Relaxed structures: Na2ZnVO4

In Na2ZnVO4, every V atom was replaced by Mn, Nb or Ta. Each began in the structure of Na2ZnVO4, and the atoms and the lattice relaxed within its symmetry.

Na2ZnVO4 (P-6m2), spin-polarized, unstable to distortion according to a learned potential, relaxed in PW91 (VASP):
{"group": "P-6m2", "cell": {"a": 3.467, "c": 10.266}, "sites": [["Na", "2h", "1/3", "2/3", 0.2482], ["O", "1c", "1/3", "2/3", 0], ["O", "1d", "1/3", "2/3", 0.5], ["O", "2g", 0, 0, 0.3268], ["V", "1b", 0, 0, 0.5], ["Zn", "1a", 0, 0, 0]]}

Na2ZnVO4 (P-6m2), spin-polarized, unstable to distortion according to a learned potential, relaxed in r2SCAN (VASP):
{"group": "P-6m2", "cell": {"a": 3.444, "c": 9.836}, "sites": [["Na", "2h", "1/3", "2/3", 0.2465], ["O", "1c", "1/3", "2/3", 0], ["O", "1d", "1/3", "2/3", 0.5], ["O", "2g", 0, 0, 0.3206], ["V", "1b", 0, 0, 0.5], ["Zn", "1a", 0, 0, 0]]}

Na2ZnMnO4 (P-6m2), spin-polarized, unstable to distortion according to a learned potential, relaxed in PW91 (VASP):
{"group": "P-6m2", "cell": {"a": 3.53, "c": 9.645}, "sites": [["Mn", "1b", 0, 0, 0.5], ["Na", "2h", "1/3", "2/3", 0.2517], ["O", "1c", "1/3", "2/3", 0], ["O", "1d", "1/3", "2/3", 0.5], ["O", "2g", 0, 0, 0.3152], ["Zn", "1a", 0, 0, 0]]}

Na2ZnNbO4 (P-6m2), relaxed in PW91 (VASP):
{"group": "P-6m2", "cell": {"a": 3.57, "c": 10.445}, "sites": [["Na", "2h", "1/3", "2/3", 0.2371], ["Nb", "1b", 0, 0, 0.5], ["O", "1c", "1/3", "2/3", 0], ["O", "1d", "1/3", "2/3", 0.5], ["O", "2g", 0, 0, 0.3156], ["Zn", "1a", 0, 0, 0]]}

Na2ZnTaO4 (P-6m2), relaxed in PW91 (VASP):
{"group": "P-6m2", "cell": {"a": 3.545, "c": 10.557}, "sites": [["Na", "2h", "1/3", "2/3", 0.237], ["O", "1c", "1/3", "2/3", 0], ["O", "1d", "1/3", "2/3", 0.5], ["O", "2g", 0, 0, 0.3186], ["Ta", "1b", 0, 0, 0.5], ["Zn", "1a", 0, 0, 0]]}

Na2ZnTaO4 (P-6m2), relaxed in r2SCAN (VASP):
{"group": "P-6m2", "cell": {"a": 3.517, "c": 10.254}, "sites": [["Na", "2h", "1/3", "2/3", 0.2352], ["O", "1c", "1/3", "2/3", 0], ["O", "1d", "1/3", "2/3", 0.5], ["O", "2g", 0, 0, 0.3144], ["Ta", "1b", 0, 0, 0.5], ["Zn", "1a", 0, 0, 0]]}

Na2ZnNbO4 (P-6m2), held on the lattice of Na2ZnVO4, relaxed in PBE (GPAW):
{"group": "P-6m2", "cell": {"a": 3.472, "c": 10.322}, "sites": [["Na", "2h", "1/3", "2/3", 0.2341], ["Nb", "1b", 0, 0, 0.5], ["O", "1c", "1/3", "2/3", 0], ["O", "1d", "1/3", "2/3", 0.5], ["O", "2g", 0, 0, 0.3163], ["Zn", "1a", 0, 0, 0]]}

Na2ZnNbO4 (P-6m2), held on the lattice of Na2ZnVO4, relaxed in PW91 (VASP):
{"group": "P-6m2", "cell": {"a": 3.467, "c": 10.267}, "sites": [["Na", "2h", "1/3", "2/3", 0.2325], ["Nb", "1b", 0, 0, 0.5], ["O", "1c", "1/3", "2/3", 0], ["O", "1d", "1/3", "2/3", 0.5], ["O", "2g", 0, 0, 0.3123], ["Zn", "1a", 0, 0, 0]]}
